Relaxed structures from a DFT study of N on C's site at the intrinsic stacking fault on (111) in SiC (F-43m)

They can include metastable forms, forms that only their symmetry keeps from distorting, and reference structures, such as a clean host or a free molecule. Many lattices were held, and may come from another functional. Learned potentials proposed many of the starting structures, and made any amorphous part.

A periodic cell with the fault and a point defect at one site (131 C, 1 N and 132 Si atoms, charge +1), relaxed in r2SCAN:
264
Lattice="9.2362 -5.3325 0 0 10.6651 0 0 0 27.6685" pbc="T T T"
C 4.618 -2.666 1.877
C 7.697 -2.666 1.876
C 0 0 1.876
C 3.079 0 1.876
C 6.157 0 1.877
C 1.539 2.666 1.876
C 4.618 2.666 1.876
C 7.697 2.666 1.877
C 0 5.332 1.877
C 3.079 5.332 1.877
C 6.158 5.332 1.877
C 1.539 7.998 1.876
Si 6.157 -3.555 2.506
Si 1.539 -0.889 2.506
Si 4.618 -0.889 2.507
Si 7.697 -0.889 2.506
Si 0 1.777 2.506
Si 3.079 1.777 2.506
Si 6.158 1.777 2.506
Si 1.539 4.443 2.507
Si 4.618 4.444 2.506
Si 7.697 4.444 2.506
Si 0 7.11 2.506
Si 3.079 7.11 2.506
C 6.157 -3.555 4.392
C 1.539 -0.889 4.391
C 4.618 -0.889 4.392
C 7.697 -0.889 4.392
C 0 1.777 4.392
C 3.079 1.777 4.391
C 6.158 1.777 4.392
C 1.539 4.443 4.392
C 4.618 4.443 4.392
C 7.697 4.444 4.392
C 0 7.11 4.392
C 3.079 7.11 4.392
Si 7.697 -4.444 5.019
Si 3.079 -1.778 5.019
Si 6.158 -1.778 5.02
Si 1.539 0.888 5.019
Si 4.618 0.888 5.019
Si 7.697 0.888 5.019
Si 0 3.555 5.019
Si 3.079 3.555 5.019
Si 6.158 3.555 5.019
Si 1.539 6.221 5.019
Si 4.618 6.221 5.019
Si 0 8.887 5.019
C 7.697 -4.444 6.907
C 3.079 -1.778 6.907
C 6.158 -1.778 6.907
C 1.54 0.889 6.907
C 4.618 0.889 6.907
C 7.697 0.889 6.907
C 0 3.555 6.907
C 3.079 3.555 6.907
C 6.158 3.555 6.907
C 1.539 6.221 6.907
C 4.618 6.221 6.907
C 0 8.887 6.907
Si 4.618 -2.667 7.532
Si 7.697 -2.667 7.532
Si 0 0 7.532
Si 3.079 0 7.532
Si 6.158 0 7.532
Si 1.539 2.666 7.532
Si 4.618 2.666 7.532
Si 7.697 2.666 7.532
Si 0 5.332 7.532
Si 3.079 5.332 7.532
Si 6.158 5.332 7.532
Si 1.54 7.999 7.532
C 4.618 -2.667 9.422
C 7.697 -2.667 9.422
C 0 0 9.422
C 3.079 0 9.422
C 6.158 -0.001 9.422
C 1.539 2.666 9.422
C 4.618 2.666 9.422
C 7.697 2.666 9.422
C 0 5.332 9.422
C 3.079 5.332 9.422
C 6.157 5.332 9.422
C 1.539 7.999 9.422
Si 6.158 -3.556 10.045
Si 1.539 -0.889 10.044
Si 4.618 -0.889 10.045
Si 7.697 -0.889 10.045
Si 0 1.777 10.044
Si 3.079 1.777 10.044
Si 6.157 1.777 10.045
Si 1.539 4.443 10.045
Si 4.618 4.443 10.045
Si 7.697 4.444 10.045
Si 0 7.11 10.045
Si 3.079 7.11 10.045
C 6.158 -3.556 11.936
C 1.539 -0.889 11.936
C 4.618 -0.889 11.937
C 7.697 -0.889 11.936
C 0 1.777 11.936
C 3.079 1.777 11.936
C 6.157 1.777 11.936
C 1.539 4.443 11.937
C 4.617 4.443 11.936
C 7.697 4.443 11.937
C 0 7.11 11.936
C 3.079 7.11 11.936
Si 7.697 -4.444 12.562
Si 3.078 -1.778 12.562
Si 6.158 -1.778 12.561
Si 1.539 0.888 12.56
Si 4.618 0.889 12.562
Si 7.697 0.888 12.561
Si 0 3.554 12.562
Si 3.079 3.554 12.562
Si 6.157 3.554 12.561
Si 1.539 6.221 12.561
Si 4.618 6.221 12.561
Si 0 8.887 12.562
C 7.698 -4.444 14.461
C 3.078 -1.777 14.461
C 6.158 -1.778 14.458
C 1.539 0.888 14.46
C 4.617 0.889 14.461
C 7.697 0.888 14.458
C 0 3.553 14.461
C 3.078 3.553 14.462
C 6.157 3.554 14.458
C 1.539 6.221 14.458
C 4.618 6.221 14.458
C 0.001 8.888 14.461
Si 6.157 -3.555 15.081
Si 1.539 -0.888 15.081
Si 4.619 -0.89 15.081
Si 7.696 -0.889 15.081
Si 0.002 1.776 15.081
Si 3.077 1.776 15.081
Si 6.158 1.777 15.081
Si 1.539 4.445 15.081
Si 4.618 4.443 15.081
Si 7.696 4.442 15.081
Si 0 7.109 15.081
Si 3.079 7.109 15.081
C 6.159 -3.557 16.979
C 1.539 -0.883 16.995
C 4.62 -0.89 16.978
C 7.698 -0.891 16.978
C 0.006 1.774 16.995
C 3.073 1.774 16.995
C 6.156 1.776 16.978
C 1.54 4.445 16.978
C 4.617 4.442 16.978
C 7.696 4.442 16.978
C 0 7.111 16.979
C 3.079 7.111 16.978
Si 3.084 -1.78 17.596
Si 6.16 -1.779 17.6
Si 1.539 0.888 17.572
Si 4.623 0.884 17.596
Si 7.697 0.888 17.598
Si 0.001 3.56 17.596
Si 3.078 3.56 17.597
Si 6.156 3.553 17.6
Si 9.231 3.552 17.597
Si 1.54 6.223 17.6
Si 4.618 6.221 17.598
Si 7.693 6.217 17.597
C 7.715 -4.441 19.486
C 3.067 -1.765 19.486
C 6.158 -1.778 19.488
N 1.54 0.888 19.487
C 4.6 0.892 19.485
C 7.697 0.888 19.486
C 0.006 3.537 19.485
C 3.073 3.537 19.486
C 6.158 3.554 19.488
C 1.54 6.22 19.487
C 4.618 6.221 19.486
C 0.012 8.901 19.486
Si 4.619 -2.665 20.121
Si 7.693 -2.665 20.124
Si 3.098 -0.012 20.125
Si 6.156 -0.002 20.121
Si 1.54 2.688 20.125
Si 4.622 2.668 20.123
Si 7.696 2.667 20.121
Si 0.002 5.332 20.121
Si 3.077 5.332 20.121
Si 6.159 5.33 20.121
Si 9.217 5.321 20.125
Si 1.539 7.993 20.123
C 7.696 -2.666 22.003
C 0.013 0.007 21.988
C 3.066 0.007 21.988
C 6.155 0.001 22.001
C 1.539 2.651 21.988
C 4.62 2.667 22.003
C 7.7 2.667 22.001
C -0.001 5.329 22.001
C 3.08 5.329 22.001
C 6.16 5.334 22.001
C 1.539 7.997 22.003
C 4.615 7.999 22.001
Si 6.156 -3.554 22.636
Si 9.231 -3.553 22.637
Si 4.619 -0.89 22.631
Si 7.695 -0.888 22.636
Si 3.084 1.78 22.637
Si 6.159 1.778 22.636
Si 1.54 4.445 22.631
Si 4.62 4.444 22.636
Si 7.696 4.443 22.631
Si 0 7.107 22.636
Si 3.079 7.107 22.636
Si 1.539 9.769 22.637
C 6.157 -3.554 24.515
C 1.539 -0.889 24.513
C 4.614 -0.887 24.51
C 7.696 -0.889 24.515
C 0.001 1.777 24.513
C 3.078 1.777 24.513
C 6.158 1.778 24.515
C 1.539 4.438 24.51
C 4.62 4.444 24.515
C 7.701 4.446 24.51
C 0 7.108 24.515
C 3.079 7.108 24.515
Si 7.696 -4.443 25.148
Si 6.156 -1.777 25.147
Si 9.235 -1.778 25.148
Si 1.539 0.888 25.148
Si 4.619 0.89 25.148
Si 7.697 0.888 25.15
Si 3.08 3.555 25.148
Si 6.159 3.556 25.147
Si 1.539 6.219 25.147
Si 4.618 6.221 25.15
Si 0.001 8.886 25.148
Si 3.078 8.886 25.148
C 7.697 -4.444 27.029
C 3.078 -1.778 27.029
C 6.156 -1.777 27.029
C 1.539 0.889 27.029
C 4.618 0.889 27.029
C 7.697 0.889 27.031
C 0 3.555 27.029
C 3.079 3.555 27.029
C 6.159 3.556 27.029
C 1.539 6.219 27.029
C 4.618 6.221 27.031
C 0 8.887 27.029
Si 4.618 -2.666 27.662
Si 7.696 -2.666 27.661
Si 0 0 27.661
Si 3.079 0 27.661
Si 6.157 0 27.662
Si 1.539 2.666 27.661
Si 4.619 2.667 27.661
Si 7.697 2.666 27.662
Si 0 5.332 27.662
Si 3.079 5.332 27.662
Si 6.158 5.333 27.662
Si 1.539 7.998 27.661

A periodic cell with the fault and a point defect at one site (131 C, 1 N and 132 Si atoms, charge +1), relaxed in r2SCAN:
264
Lattice="9.2362 -5.3325 0 0 10.6651 0 0 0 27.6685" pbc="T T T"
Si 7.693 -2.664 -0.001
Si 3.098 -0.011 0.001
Si 1.539 2.689 0.001
Si 4.622 2.668 -0.001
Si 9.216 5.321 0.001
Si 1.539 7.994 -0.001
C 7.695 -2.666 1.878
C 0.012 0.007 1.864
C 3.065 0.007 1.864
C 6.155 0.002 1.877
C 9.235 -0.003 1.876
C 1.539 2.651 1.863
C 4.619 2.667 1.878
C 7.699 2.667 1.877
C 3.079 5.33 1.876
C 6.159 5.334 1.876
C 1.539 7.997 1.878
C 4.615 8 1.877
Si 6.155 -3.554 2.512
Si 9.23 -3.552 2.513
Si 4.619 -0.889 2.507
Si 7.694 -0.888 2.512
Si 3.084 1.781 2.513
Si 6.159 1.778 2.512
Si 1.539 4.445 2.506
Si 4.619 4.445 2.512
Si 7.695 4.443 2.507
Si -0.001 7.108 2.512
Si 3.078 7.108 2.512
Si 1.539 9.77 2.513
C 6.156 -3.554 4.391
C 1.539 -0.888 4.389
C 4.613 -0.886 4.386
C 7.695 -0.888 4.391
C 0 1.777 4.389
C 3.078 1.777 4.389
C 6.158 1.779 4.391
C 1.539 4.439 4.386
C 4.618 4.444 4.391
C 7.7 4.446 4.386
C -0.001 7.109 4.391
C 3.078 7.109 4.391
Si 7.695 -4.443 5.024
Si 6.155 -1.776 5.023
Si 9.234 -1.777 5.024
Si 1.539 0.889 5.024
Si 4.618 0.89 5.023
Si 7.696 0.889 5.025
Si 3.079 3.555 5.024
Si 6.158 3.556 5.023
Si 1.539 6.22 5.022
Si 4.617 6.222 5.025
Si 0 8.887 5.024
Si 3.078 8.887 5.023
C 7.697 -4.443 6.904
C 3.078 -1.777 6.904
C 6.156 -1.776 6.903
C 1.539 0.889 6.904
C 4.617 0.89 6.904
C 7.696 0.889 6.905
C 0 3.555 6.904
C 3.079 3.555 6.904
C 6.159 3.557 6.903
C 1.539 6.22 6.903
C 4.618 6.222 6.905
C 0 8.888 6.904
Si 4.617 -2.666 7.536
Si 7.696 -2.665 7.535
Si 0 0.001 7.536
Si 3.078 0.001 7.536
Si 6.157 0.001 7.536
Si 1.539 2.667 7.536
Si 4.619 2.667 7.535
Si 7.697 2.667 7.536
Si -0.001 5.333 7.536
Si 3.079 5.333 7.536
Si 6.157 5.334 7.536
Si 1.539 7.998 7.535
C 4.618 -2.665 9.418
C 7.697 -2.665 9.418
C 0 0.001 9.418
C 3.079 0.001 9.418
C 6.157 0.001 9.418
C 1.54 2.667 9.418
C 4.619 2.667 9.418
C 7.697 2.667 9.418
C 0 5.333 9.418
C 3.079 5.333 9.418
C 6.158 5.334 9.418
C 1.539 7.999 9.418
Si 6.157 -3.554 10.047
Si 1.54 -0.888 10.047
Si 4.618 -0.888 10.047
Si 7.697 -0.888 10.047
Si 0 1.778 10.047
Si 3.079 1.778 10.047
Si 6.158 1.778 10.047
Si 1.539 4.444 10.047
Si 4.618 4.445 10.047
Si 7.697 4.445 10.047
Si 0 7.111 10.047
Si 3.079 7.111 10.047
C 6.158 -3.554 11.932
C 1.54 -0.888 11.931
C 4.618 -0.888 11.931
C 7.697 -0.888 11.932
C 0 1.778 11.931
C 3.079 1.778 11.931
C 6.158 1.778 11.932
C 1.54 4.444 11.932
C 4.619 4.444 11.932
C 7.697 4.444 11.932
C 0.001 7.111 11.932
C 3.079 7.111 11.932
Si 7.697 -4.443 12.564
Si 3.079 -1.777 12.564
Si 6.158 -1.777 12.564
Si 1.54 0.889 12.563
Si 4.619 0.889 12.564
Si 7.697 0.889 12.564
Si 0.001 3.556 12.564
Si 3.079 3.556 12.564
Si 6.158 3.556 12.564
Si 1.54 6.222 12.564
Si 4.619 6.222 12.564
Si 0 8.888 12.564
C 7.697 -4.443 14.455
C 3.079 -1.777 14.455
C 6.158 -1.777 14.455
C 1.54 0.889 14.455
C 4.619 0.889 14.455
C 7.697 0.889 14.455
C 0.001 3.555 14.455
C 3.079 3.555 14.455
C 6.158 3.555 14.455
C 1.54 6.222 14.455
C 4.619 6.222 14.455
C 0.001 8.888 14.455
Si 6.158 -3.555 15.084
Si 1.54 -0.888 15.084
Si 4.619 -0.888 15.084
Si 7.697 -0.888 15.084
Si 0.001 1.778 15.084
Si 3.079 1.778 15.084
Si 6.158 1.778 15.084
Si 1.54 4.444 15.084
Si 4.619 4.444 15.084
Si 7.697 4.444 15.084
Si 0.001 7.111 15.084
Si 3.079 7.111 15.084
C 6.158 -3.555 16.978
C 1.54 -0.888 16.978
C 4.619 -0.889 16.979
C 7.697 -0.888 16.978
C 0 1.778 16.978
C 3.079 1.778 16.978
C 6.158 1.778 16.978
C 1.54 4.445 16.978
C 4.618 4.444 16.978
C 7.697 4.444 16.979
C 0 7.111 16.978
C 3.079 7.111 16.978
Si 7.697 -4.443 17.6
Si 3.079 -1.777 17.6
Si 6.158 -1.778 17.6
Si 1.54 0.889 17.6
Si 4.618 0.889 17.6
Si 7.697 0.889 17.6
Si 0 3.555 17.6
Si 3.079 3.555 17.6
Si 6.157 3.555 17.6
Si 1.54 6.223 17.6
Si 4.618 6.222 17.6
Si 0 8.888 17.6
C 7.697 -4.444 19.492
C 3.079 -1.777 19.492
C 6.159 -1.778 19.492
C 1.539 0.889 19.492
C 4.618 0.889 19.492
C 7.697 0.889 19.49
C 0 3.555 19.492
C 3.078 3.555 19.492
C 6.156 3.554 19.492
C 1.54 6.223 19.492
C 4.618 6.222 19.49
C 0 8.888 19.492
Si 4.619 -2.667 20.113
Si 7.699 -2.667 20.114
Si 0 0 20.113
Si 3.079 0 20.113
Si 6.158 0 20.113
Si 1.539 2.667 20.113
Si 4.617 2.666 20.114
Si 7.696 2.666 20.113
Si 0 5.334 20.113
Si 3.079 5.334 20.113
Si 6.157 5.332 20.113
Si 1.54 8.001 20.114
C 4.619 -2.667 22.006
C 7.7 -2.668 22.012
C 0 0 22.009
C 3.079 0 22.009
C 6.158 -0.001 22.006
C 1.539 2.666 22.009
C 4.615 2.664 22.011
C 7.696 2.666 22.006
C 0 5.334 22.006
C 3.079 5.334 22.006
C 6.157 5.332 22.006
C 1.539 8.002 22.012
Si 1.539 -0.885 22.627
Si 4.621 -0.89 22.625
Si 7.698 -0.888 22.627
Si 0.003 1.776 22.627
Si 3.076 1.776 22.626
Si 6.157 1.776 22.627
Si 9.235 1.778 22.627
Si 1.539 4.447 22.625
Si 4.617 4.444 22.627
Si 7.694 4.442 22.625
Si 3.08 7.111 22.627
Si 6.158 7.109 22.627
C 6.159 -3.556 24.521
C 1.539 -0.882 24.538
C 4.62 -0.89 24.519
C 7.699 -0.89 24.52
C 0.006 1.774 24.538
C 3.072 1.773 24.538
C 6.156 1.776 24.52
C 1.539 4.445 24.518
C 4.616 4.443 24.52
C 7.695 4.443 24.519
C 0 7.112 24.52
C 3.079 7.112 24.521
Si 3.084 -1.779 25.14
Si 6.16 -1.779 25.142
Si 1.539 0.888 25.119
Si 4.622 0.884 25.14
Si 7.697 0.889 25.142
Si 0.002 3.561 25.14
Si 3.077 3.561 25.139
Si 6.155 3.553 25.142
Si 9.23 3.553 25.14
Si 1.539 6.223 25.142
Si 4.618 6.221 25.142
Si 7.693 6.217 25.14
C 7.715 -4.44 27.03
C 3.067 -1.764 27.03
C 6.157 -1.777 27.032
N 1.539 0.888 27.033
C 4.6 0.892 27.03
C 7.697 0.889 27.032
C 0.006 3.537 27.03
C 3.072 3.538 27.029
C 6.157 3.555 27.032
C 1.539 6.221 27.032
C 4.618 6.221 27.031
C 0.012 8.901 27.03
Si 4.619 -2.665 27.665
Si 6.156 -0.002 27.665
Si 7.696 2.668 27.665
Si 0.002 5.332 27.665
Si 3.076 5.332 27.665
Si 6.158 5.331 27.665

A periodic cell with the fault and a point defect at one site (131 C, 1 N and 132 Si atoms, charge +1), relaxed in r2SCAN:
264
Lattice="9.2362 -5.3325 0 0 10.6651 0 0 0 27.6685" pbc="T T T"
C 4.618 -2.666 1.878
C 7.704 -2.684 1.876
N 0.001 0 1.88
C 3.061 0.003 1.876
C 6.158 0 1.877
C 1.534 2.649 1.876
C 4.619 2.666 1.878
C 7.709 2.68 1.876
C 0.001 5.332 1.878
C 3.079 5.332 1.877
C 6.176 5.336 1.876
C 1.528 8.013 1.876
Si 6.154 -3.553 2.513
Si 1.559 -0.9 2.515
Si 4.618 -0.891 2.51
Si 7.699 -0.889 2.511
Si 0.001 1.8 2.516
Si 3.083 1.779 2.513
Si 6.157 1.779 2.511
Si 1.538 4.443 2.511
Si 4.62 4.442 2.511
Si 7.678 4.432 2.516
Si 0.001 7.105 2.513
Si 3.08 7.112 2.511
C 6.157 -3.555 4.392
C 1.527 -0.882 4.378
C 4.617 -0.887 4.39
C 7.697 -0.892 4.39
C 0.001 1.763 4.378
C 3.081 1.778 4.392
C 6.161 1.778 4.39
C 1.541 4.441 4.39
C 4.621 4.445 4.39
C 7.71 4.451 4.378
C 0.001 7.108 4.392
C 3.077 7.111 4.39
Si 7.692 -4.441 5.026
Si 3.081 -1.779 5.021
Si 6.156 -1.777 5.026
Si 1.545 0.891 5.026
Si 4.62 0.889 5.026
Si 7.698 0.886 5.026
Si 0.001 3.556 5.021
Si 3.081 3.556 5.026
Si 6.157 3.554 5.021
Si 1.54 6.219 5.026
Si 4.617 6.222 5.026
Si 0.001 8.881 5.026
C 7.698 -4.445 6.902
C 3.075 -1.776 6.899
C 6.157 -1.778 6.904
C 1.54 0.888 6.902
C 4.62 0.889 6.904
C 7.698 0.887 6.904
C 0.001 3.55 6.899
C 3.08 3.555 6.904
C 6.162 3.557 6.9
C 1.54 6.22 6.904
C 4.618 6.221 6.904
C 0.001 8.888 6.902
Si 4.617 -2.666 7.535
Si 7.696 -2.667 7.537
Si 0.001 -0.001 7.537
Si 3.08 0 7.537
Si 6.158 -0.001 7.538
Si 1.541 2.666 7.537
Si 4.62 2.666 7.536
Si 7.698 2.665 7.537
Si 0.001 5.33 7.536
Si 3.079 5.332 7.538
Si 6.157 5.333 7.537
Si 1.54 7.997 7.536
C 4.617 -2.666 9.416
C 7.697 -2.667 9.416
C 0.001 0 9.416
C 3.079 0 9.416
C 6.158 0 9.418
C 1.54 2.666 9.416
C 4.62 2.667 9.416
C 7.698 2.666 9.416
C 0 5.331 9.416
C 3.079 5.332 9.418
C 6.158 5.332 9.416
C 1.54 7.999 9.416
Si 6.157 -3.555 10.047
Si 1.54 -0.889 10.048
Si 4.618 -0.889 10.048
Si 7.697 -0.889 10.048
Si 0.001 1.777 10.048
Si 3.08 1.777 10.047
Si 6.158 1.777 10.048
Si 1.54 4.443 10.048
Si 4.619 4.444 10.048
Si 7.697 4.443 10.048
Si 0.001 7.109 10.047
Si 3.079 7.11 10.048
C 6.158 -3.555 11.929
C 1.54 -0.889 11.93
C 4.619 -0.889 11.93
C 7.697 -0.889 11.93
C 0.001 1.777 11.93
C 3.08 1.777 11.929
C 6.158 1.777 11.93
C 1.54 4.443 11.93
C 4.619 4.443 11.93
C 7.697 4.443 11.93
C 0.001 7.109 11.929
C 3.079 7.11 11.93
Si 7.697 -4.444 12.564
Si 3.079 -1.778 12.565
Si 6.158 -1.778 12.564
Si 1.54 0.889 12.564
Si 4.619 0.888 12.564
Si 7.697 0.888 12.564
Si 0.001 3.555 12.565
Si 3.079 3.555 12.565
Si 6.158 3.555 12.565
Si 1.54 6.221 12.564
Si 4.619 6.221 12.564
Si 0.001 8.887 12.564
C 7.697 -4.444 14.454
C 3.079 -1.778 14.454
C 6.158 -1.778 14.454
C 1.54 0.889 14.454
C 4.619 0.889 14.454
C 7.697 0.889 14.454
C 0.001 3.555 14.454
C 3.079 3.555 14.454
C 6.158 3.555 14.454
C 1.54 6.221 14.454
C 4.619 6.221 14.454
C 0.001 8.887 14.454
Si 6.158 -3.555 15.085
Si 1.54 -0.889 15.085
Si 4.619 -0.889 15.085
Si 7.697 -0.889 15.085
Si 0.001 1.777 15.085
Si 3.079 1.777 15.085
Si 6.158 1.777 15.085
Si 1.54 4.444 15.085
Si 4.619 4.444 15.085
Si 7.697 4.444 15.085
Si 0 7.11 15.085
Si 3.079 7.11 15.085
C 6.158 -3.555 16.977
C 1.54 -0.889 16.977
C 4.619 -0.889 16.977
C 7.698 -0.889 16.977
C 0.001 1.777 16.977
C 3.079 1.777 16.977
C 6.158 1.777 16.977
C 1.54 4.444 16.977
C 4.619 4.443 16.977
C 7.697 4.443 16.977
C 0.001 7.11 16.977
C 3.079 7.11 16.977
Si 7.697 -4.444 17.602
Si 3.079 -1.778 17.602
Si 6.158 -1.778 17.602
Si 1.54 0.888 17.602
Si 4.619 0.888 17.602
Si 7.698 0.889 17.602
Si 0.001 3.555 17.602
Si 3.079 3.555 17.602
Si 6.158 3.555 17.602
Si 1.54 6.221 17.602
Si 4.619 6.221 17.602
Si 0.001 8.887 17.602
C 7.698 -4.444 19.491
C 3.08 -1.778 19.491
C 6.159 -1.778 19.491
C 1.54 0.889 19.491
C 4.619 0.888 19.491
C 7.698 0.889 19.491
C 0.001 3.555 19.491
C 3.079 3.555 19.491
C 6.158 3.555 19.491
C 1.54 6.221 19.491
C 4.619 6.221 19.491
C 0.001 8.887 19.491
Si 4.62 -2.667 20.115
Si 7.698 -2.666 20.115
Si 0.001 0 20.115
Si 3.079 0 20.115
Si 6.158 0 20.114
Si 1.54 2.666 20.115
Si 4.618 2.666 20.115
Si 7.697 2.666 20.115
Si 0.001 5.333 20.115
Si 3.079 5.332 20.114
Si 6.158 5.332 20.115
Si 1.54 7.999 20.115
C 4.62 -2.667 22.008
C 7.698 -2.666 22.007
C 0.001 0 22.007
C 3.079 0 22.007
C 6.158 0 22.006
C 1.54 2.666 22.007
C 4.617 2.665 22.008
C 7.697 2.666 22.007
C 0.001 5.334 22.008
C 3.079 5.332 22.006
C 6.158 5.332 22.007
C 1.54 7.999 22.007
Si 6.16 -3.556 22.629
Si 1.54 -0.889 22.627
Si 4.619 -0.889 22.627
Si 7.697 -0.888 22.627
Si 0.001 1.778 22.627
Si 3.078 1.776 22.629
Si 6.157 1.777 22.627
Si 1.54 4.445 22.627
Si 4.618 4.443 22.627
Si 7.697 4.444 22.627
Si 0.001 7.112 22.629
Si 3.08 7.109 22.627
C 6.161 -3.557 24.527
C 1.54 -0.889 24.524
C 4.62 -0.89 24.521
C 7.698 -0.888 24.521
C 0.001 1.778 24.524
C 3.076 1.776 24.527
C 6.157 1.777 24.52
C 1.54 4.445 24.521
C 4.618 4.443 24.52
C 7.697 4.443 24.524
C 0.001 7.113 24.526
C 3.081 7.109 24.52
Si 7.701 -4.446 25.141
Si 3.082 -1.779 25.14
Si 6.159 -1.777 25.142
Si 1.537 0.887 25.141
Si 4.618 0.887 25.142
Si 7.696 0.889 25.142
Si 0.001 3.558 25.14
Si 3.078 3.555 25.142
Si 6.156 3.554 25.14
Si 1.541 6.222 25.142
Si 4.619 6.22 25.142
Si 0.001 8.891 25.141
C 3.081 -1.779 27.034
C 6.16 -1.779 27.035
C 4.617 0.887 27.035
C 7.697 0.891 27.035
C 0.001 3.557 27.034
C 3.077 3.554 27.035
C 6.156 3.554 27.034
C 1.54 6.223 27.035
C 4.62 6.22 27.035
C 7.704 -4.448 27.052
C 1.533 0.885 27.052
C 0 8.895 27.052
Si 0.001 0 27.633
Si 4.621 -2.668 27.657
Si 7.699 -2.661 27.655
Si 3.083 -0.004 27.654
Si 6.158 0 27.657
Si 1.538 2.672 27.654
Si 4.616 2.665 27.657
Si 7.692 2.665 27.654
Si 0.001 5.335 27.657
Si 3.079 5.333 27.657
Si 6.154 5.328 27.654
Si 1.546 7.997 27.654
